Relaxed structures from a DFT study of interstitial F in amorphous InGaZnO4 (cooled at 270 K/ps)

They can include metastable forms and reference structures, such as a clean host or a free molecule. Learned potentials proposed many of the starting structures, and made any amorphous part.

A periodic cell (FGa24In24O96Zn24, charge -1), relaxed in r2SCAN:
169
Lattice="13.0612 0 0 0 13.0612 0 0 0 13.0612" pbc="T T T"
In 3.774 8.649 0.116
Ga 1.254 2.587 0.203
O 2.153 4.27 0.158
O 6.399 1.816 0.344
O 9.582 5.987 0.444
O 10.721 13.048 0.42
In 7.609 6.868 0.515
O 12.552 1.916 0.551
O 10.869 10.1 0.613
O 3.362 10.56 0.56
O 8.533 8.864 0.678
Ga 11.854 11.622 0.675
Ga 6.648 3.56 0.837
O 5.708 8.33 1.023
In 11.522 6.093 1.096
O 7.701 12.244 1.06
In 6.858 10.25 1.233
O 5.207 4.315 1.732
In 5.802 0.232 1.805
Ga 11.566 1.054 1.914
O 11.804 7.942 1.865
O 1.739 2.656 2.096
O 2.31 12.621 2.053
O 7.909 3.799 2.162
In 3.205 4.36 2.169
O 11.481 4.433 2.264
In 9.977 9.09 2.291
O 3.387 8.342 2.358
O 5.407 11.272 2.385
O 12.204 12.32 2.387
Zn 8.639 0.057 2.506
O 4.397 1.585 2.585
O 9.883 1.597 2.569
Zn 9.725 3.668 2.641
O 6.976 6.737 2.588
In 3.455 10.534 2.643
Ga 5.173 7.609 2.715
O 1.15 10.096 2.749
Ga 2.652 1.22 2.786
O 1.487 5.4 2.772
Ga 12.917 8.859 3.015
Zn 6.63 4.92 3.097
O 8.154 10.065 3.112
In 0.166 3.79 3.166
O 7.009 0.694 3.466
O 12.371 1.831 3.496
O 4.276 6.175 3.533
In 0.922 11.991 3.551
O 11.454 9.752 3.844
In 2.324 7.024 3.886
Zn 7.642 8.142 3.871
O 9.487 7.861 3.982
O 5.778 8.666 4.143
Zn 4.935 2.582 4.186
O 9.46 12.507 4.239
O 0.417 7.667 4.256
O 1.787 0.827 4.386
O 3.326 3.669 4.371
Zn 11.141 11.605 4.394
O 2.967 11.346 4.557
In 9.838 1.478 4.746
O 9.739 3.63 4.718
O 6.223 4.039 4.764
In 8.109 10.915 5.04
Ga 0.017 1.473 5.246
O 12.707 12.532 5.161
Ga 6.6 0.627 5.25
O 0.131 3.562 5.295
Ga 10.47 8.757 5.261
O 4.84 1.11 5.477
In 4.64 5.309 5.468
Zn 7.984 3.734 5.614
O 2.74 8.478 5.703
O 2.515 5.893 5.791
O 8.024 1.686 5.897
O 9.978 10.434 5.909
In 3.053 0.219 6.045
Zn 11.282 3.785 5.977
Ga 5.661 8.676 5.982
Ga 3.007 10.233 6.039
In 2.107 3.801 6.127
Zn 13.031 8.01 6.058
O 6.843 12.095 6.126
O 11.364 1.684 6.212
O 11.192 7.456 6.235
O 7.455 9.146 6.311
O 5.483 6.94 6.527
O 1.567 1.666 6.739
O 4.718 10.088 6.72
Zn 0.005 11.656 6.838
O 12.617 9.798 6.922
O 1.995 11.535 6.978
Ga 2.495 7.236 7.078
O 4.188 4.095 7.164
O 7.757 4.454 7.381
O 10.767 4.698 7.584
Zn 5.666 11.549 7.593
O 0.787 7.365 7.707
Zn 10.297 11.245 7.683
Zn 8.004 1.322 7.863
Zn 10.772 6.699 7.9
Zn 6.027 3.832 7.951
O 4.055 12.83 8.023
O 6.202 1.905 8.094
Ga 8.038 8.797 8.064
O 1.469 4.108 8.176
O 11.876 12.331 8.194
O 9.216 12.935 8.319
In 11.032 1.222 8.404
O 9.01 7.294 8.419
Ga 9.177 4.339 8.537
O 3.531 6.795 8.525
Zn 5.558 6.826 8.481
Ga 1.289 2.154 8.56
O 12.557 2.593 8.74
In 0.334 9.195 8.699
O 9.056 10.162 8.706
O 9.376 2.494 8.816
Zn 12.565 4.526 8.753
Ga 4.734 1.283 8.881
O 2.456 9.421 8.943
In 3.324 4.663 9.113
O 6.463 8.456 9.097
In 2.445 11.606 9.081
O 3.272 2.433 9.36
O 5.474 5.102 9.449
O 6.296 11.551 9.395
O 1.43 0.508 9.49
O 11.812 6.129 9.51
In 8.32 11.746 9.853
O 0.576 10.978 10.04
Zn 12.752 12.672 10.064
O 8.826 5.07 10.227
Zn 8.891 7.039 10.317
In 2.764 7.76 10.255
O 2.159 5.721 10.618
O 12.787 8.643 10.619
O 5.021 0.813 10.694
O 11.465 0.852 10.658
Zn 8.994 2.12 10.712
O 7.169 2.898 10.744
Zn 2.841 1.136 10.839
Zn 6.812 4.799 10.785
Ga 11.891 7.107 11.025
Ga 6.218 8.631 10.963
O 3.141 11.893 11.027
O 8.011 0.373 11.242
In 5.19 11.732 11.16
O 4.533 7.969 11.33
O 10.275 7.913 11.436
O 7.426 7.403 11.536
O 9.257 10.965 11.546
Ga 6.497 1.485 11.608
O 0.33 3.275 11.591
Ga 0.699 9.897 11.598
Ga 11.822 2.204 11.873
Ga 1.084 4.99 11.9
O 10.164 2.972 11.981
O 1.974 8.647 12.025
O 6.253 10.191 12.014
Zn 9.252 4.612 12.217
Ga 9.726 9.415 12.338
O 12.686 6.091 12.379
O 2.223 1.168 12.606
O 7.186 4.892 12.707
Zn 9.04 12.555 12.706
O 0.358 11.285 12.777
In 2.329 12.206 13.047
F 4.825 12.739 13.034

A periodic cell (FGa24In24O96Zn24, charge -1), relaxed in HSE06:
169
Lattice="13.0612 0 0 0 13.0612 0 0 0 13.0612" pbc="T T T"
In 3.778 8.674 0.117
Ga 1.251 2.586 0.2
O 2.144 4.271 0.166
O 6.395 1.816 0.353
O 9.585 5.983 0.427
O 10.721 13.037 0.425
O 12.55 1.917 0.547
In 7.626 6.863 0.514
O 10.859 10.101 0.623
O 3.326 10.569 0.563
O 8.533 8.863 0.696
Ga 11.854 11.615 0.677
Ga 6.641 3.561 0.835
O 5.694 8.365 1.036
In 11.513 6.099 1.086
O 7.702 12.231 1.078
In 6.853 10.252 1.246
O 5.188 4.299 1.726
In 5.797 0.226 1.811
Ga 11.571 1.05 1.911
O 11.794 7.934 1.874
O 2.289 12.63 2.042
O 1.746 2.658 2.091
O 7.909 3.813 2.15
In 3.198 4.354 2.168
O 11.489 4.453 2.265
In 9.976 9.09 2.297
O 3.381 8.354 2.362
O 5.389 11.271 2.367
O 12.207 12.322 2.382
Zn 8.638 0.054 2.524
O 4.393 1.562 2.602
O 9.897 1.589 2.59
O 6.962 6.74 2.56
In 3.443 10.537 2.634
Zn 9.727 3.662 2.652
Ga 5.164 7.626 2.715
O 1.129 10.106 2.742
Ga 2.645 1.217 2.782
O 1.5 5.392 2.784
Ga 12.911 8.859 3.011
Zn 6.608 4.919 3.077
O 8.156 10.063 3.127
In 0.167 3.796 3.157
O 6.999 0.678 3.466
O 12.4 1.837 3.473
O 4.275 6.188 3.534
In 0.921 11.992 3.54
Zn 7.641 8.13 3.847
O 11.446 9.747 3.841
In 2.327 7.02 3.885
O 9.486 7.862 3.977
O 5.786 8.655 4.147
Zn 4.919 2.577 4.202
O 0.438 7.687 4.253
O 9.461 12.507 4.259
O 1.793 0.816 4.385
O 3.323 3.675 4.375
Zn 11.143 11.602 4.395
O 2.96 11.333 4.542
O 9.73 3.616 4.722
In 9.824 1.473 4.757
O 6.213 4.055 4.758
In 8.12 10.902 5.05
Ga 6.597 0.607 5.246
Ga 0.019 1.475 5.222
O 12.717 12.529 5.15
O 0.137 3.56 5.28
Ga 10.465 8.752 5.253
O 4.842 1.092 5.483
In 4.634 5.315 5.462
Zn 7.969 3.731 5.611
O 2.739 8.481 5.715
O 2.517 5.897 5.787
O 8.012 1.677 5.892
O 9.98 10.425 5.912
In 3.051 0.225 6.048
Zn 11.28 3.779 5.971
Ga 5.669 8.673 5.981
Ga 3.018 10.235 6.027
In 2.104 3.812 6.118
Zn 13.039 8.024 6.06
O 6.849 12.08 6.115
O 11.365 1.681 6.193
O 11.202 7.47 6.232
O 7.455 9.142 6.324
O 5.466 6.942 6.527
O 1.583 1.677 6.723
O 4.723 10.086 6.708
Zn 0.017 11.661 6.836
O 12.64 9.806 6.945
O 2.016 11.538 6.977
Ga 2.505 7.233 7.077
O 4.183 4.112 7.156
O 7.758 4.439 7.384
O 10.761 4.696 7.582
Zn 5.667 11.546 7.593
O 0.803 7.376 7.703
Zn 10.288 11.254 7.69
Zn 8.008 1.333 7.862
Zn 6.016 3.83 7.949
Zn 10.766 6.697 7.889
O 4.056 12.832 8.027
O 6.201 1.907 8.113
Ga 8.034 8.8 8.077
O 1.479 4.104 8.165
O 11.873 12.349 8.18
O 9.215 12.943 8.343
In 11.038 1.228 8.404
O 9.018 7.311 8.429
Ga 1.301 2.153 8.541
Ga 9.175 4.333 8.537
O 3.522 6.793 8.535
Zn 5.547 6.825 8.482
O 12.569 2.587 8.714
In 0.368 9.191 8.7
O 9.037 10.176 8.705
O 9.388 2.493 8.818
Zn 12.566 4.523 8.75
Ga 4.735 1.28 8.888
O 2.47 9.424 8.98
In 3.321 4.663 9.106
O 6.467 8.444 9.114
In 2.45 11.606 9.082
O 3.278 2.435 9.357
O 6.299 11.56 9.401
O 1.443 0.51 9.47
O 5.461 5.093 9.45
O 11.813 6.129 9.51
In 8.315 11.748 9.861
O 0.586 10.981 10.033
Zn 12.764 12.682 10.04
O 8.812 5.072 10.219
Zn 8.897 7.04 10.327
In 2.779 7.75 10.271
O 11.483 0.868 10.649
O 2.167 5.715 10.622
O 12.803 8.643 10.607
O 5.029 0.815 10.698
Zn 9.003 2.102 10.716
Zn 2.844 1.131 10.835
O 7.184 2.887 10.776
Zn 6.799 4.777 10.785
Ga 11.901 7.114 11.018
Ga 6.215 8.627 10.978
O 3.144 11.905 11.024
In 5.185 11.736 11.152
O 8.012 0.364 11.253
O 10.291 7.922 11.44
O 4.534 7.959 11.352
O 9.236 10.946 11.548
Ga 6.502 1.474 11.621
O 0.324 3.289 11.602
O 7.443 7.429 11.557
Ga 0.71 9.896 11.585
Ga 11.824 2.211 11.873
Ga 1.087 4.997 11.908
O 10.17 2.976 11.975
O 1.986 8.653 12.02
O 6.221 10.192 12.01
Zn 9.237 4.605 12.204
O 12.689 6.102 12.381
Ga 9.72 9.408 12.351
O 2.203 1.161 12.595
O 7.17 4.9 12.711
Zn 9.035 12.531 12.716
O 0.35 11.277 12.767
In 2.306 12.208 13.043
F 4.854 12.732 13.029
